Relaxed crystal structures

Bi2O3 (Pa-3), relaxed in HSE06:
{"group": "Pa-3", "cell": {"a": 11.458}, "sites": [["Bi", "8c", 0.2607, 0.2607, 0.2607], ["Bi", "24d", 0.9859, 0.5114, 0.7629], ["O", "24d", 0.3623, 0.1895, 0.3968], ["O", "24d", 0.923, 0.6309, 0.8835]]}

Bi2O3 (Fd-3m), no spin, relaxed in HSE06:
{"group": "Fd-3m", "origin": 1, "cell": {"a": 11.423}, "sites": [["Bi", "32e", 0.8823, 0.8823, 0.8823], ["O", "48f", 0.1938, 0, 0]]}

Bi2O3 (Cmcm), relaxed in HSE06:
{"group": "Cmcm", "cell": {"a": 7.98, "b": 11.974, "c": 7.779}, "sites": [["Bi", "8f", 0, 0.229, 0.0038], ["Bi", "8g", 0.2403, 0.9994, 0.25], ["O", "4c", 0, 0.2976, 0.25], ["O", "4c", 0, 0.9315, 0.25], ["O", "16h", 0.2029, 0.1201, 0.0534]]}
